Relaxed point defects in Sc3Si5 (P-62m)

Each is one defect in a periodic cell, named by the atoms that it adds and removes. Nearby atoms may have rearranged, and its site needn't be the most stable one. Unless it was free, the lattice is the bulk crystal's, which may come from another functional.

Cu in place of one Sc atom (CuSc17Si30), relaxed in PBEsol:
48
Lattice="6.2716 0 -7.6542 -3.1358 5.4313 -7.6542 3.1358 5.4313 7.6542" pbc="T T T"
Si 1.578 5.431 -13.403
Si 3.956 4.054 -9.582
Si 1.652 5.431 -9.596
Si 3.956 6.809 -9.582
Sc 5.118 2.011 -7.653
Sc 2.039 3.484 -7.656
Cu -2.399 5.431 -7.65
Sc 5.436 5.431 -7.663
Sc 2.039 7.379 -7.656
Sc 5.118 8.852 -7.653
Si 0.033 3.679 -5.795
Si 0.033 7.183 -5.795
Si 3.154 1.812 -5.739
Si 6.312 3.622 -5.741
Si -2.303 4.073 -5.717
Si 3.958 4.065 -5.735
Si 1.648 5.431 -5.722
Si -2.303 6.789 -5.717
Si 3.958 6.798 -5.735
Si 6.312 7.241 -5.741
Si 3.154 9.05 -5.739
Sc 5.159 1.979 -3.84
Sc 2.031 3.459 -3.825
Sc -0.814 5.431 -3.792
Sc 5.432 5.431 -3.83
Sc 2.031 7.404 -3.825
Sc 5.159 8.884 -3.84
Si 0.84 1.358 -1.927
Si 3.174 1.756 -1.864
Si 0.039 3.612 -1.911
Si 6.287 3.629 -1.915
Si 3.939 4.041 -1.931
Si 1.608 5.431 -1.904
Si 7.863 5.431 -1.907
Si 3.939 6.821 -1.931
Si 6.287 7.233 -1.915
Si 0.039 7.251 -1.911
Si 3.174 9.107 -1.864
Si 0.84 9.505 -1.927
Sc 2.037 3.43 0.002
Sc 5.4 5.431 0.007
Sc 2.037 7.433 0.002
Si 3.942 4.026 1.931
Si 1.627 5.431 1.914
Si 3.942 6.836 1.931
Sc 2.038 3.47 3.838
Sc 5.435 5.431 3.795
Sc 2.038 7.393 3.838

Cu in place of one Si atom (CuSc18Si29), relaxed in PBEsol:
48
Lattice="6.2716 0 -7.6542 -3.1358 5.4313 -7.6542 3.1358 5.4313 7.6542" pbc="T T T"
Si 3.902 4.123 -13.396
Si 3.918 4.075 -9.562
Si 1.571 5.429 -9.569
Si 3.932 6.792 -9.571
Sc 5.125 1.955 -7.657
Sc 5.403 5.447 -7.657
Sc 2.014 7.393 -7.663
Sc 5.133 8.911 -7.663
Sc 2.004 3.465 -7.65
Sc -0.867 5.435 -7.65
Si 4.713 0.006 -5.743
Si 3.106 1.798 -5.74
Si 0 3.621 -5.737
Cu 6.272 3.621 -5.74
Si 4.011 3.983 -5.738
Si 1.62 5.422 -5.742
Si 3.92 6.778 -5.743
Si 0.025 7.222 -5.74
Si 6.276 7.273 -5.74
Si 3.136 9.052 -5.745
Sc 5.126 1.951 -3.821
Sc 2.001 3.463 -3.826
Sc -0.864 5.433 -3.826
Sc 5.398 5.448 -3.821
Sc 2.014 7.39 -3.826
Sc 5.136 8.912 -3.826
Si 6.272 3.621 -1.954
Si 0.784 1.356 -1.907
Si 3.132 1.802 -1.914
Si 0 3.621 -1.881
Si 3.916 4.062 -1.916
Si 1.57 5.432 -1.907
Si 7.831 5.441 -1.916
Si 3.916 6.787 -1.915
Si 0.009 7.242 -1.914
Si 6.267 7.249 -1.914
Si 3.136 9.052 -1.908
Si 0.784 9.509 -1.915
Sc 2.016 3.461 -0.003
Sc 5.395 5.422 -0.009
Sc 1.998 7.395 0.005
Si 0.817 1.482 1.916
Si 3.91 4.079 1.911
Si 1.444 5.397 1.916
Si 3.885 6.749 1.913
Sc 2.019 3.464 3.833
Sc 5.393 5.423 3.828
Sc 1.999 7.399 3.828
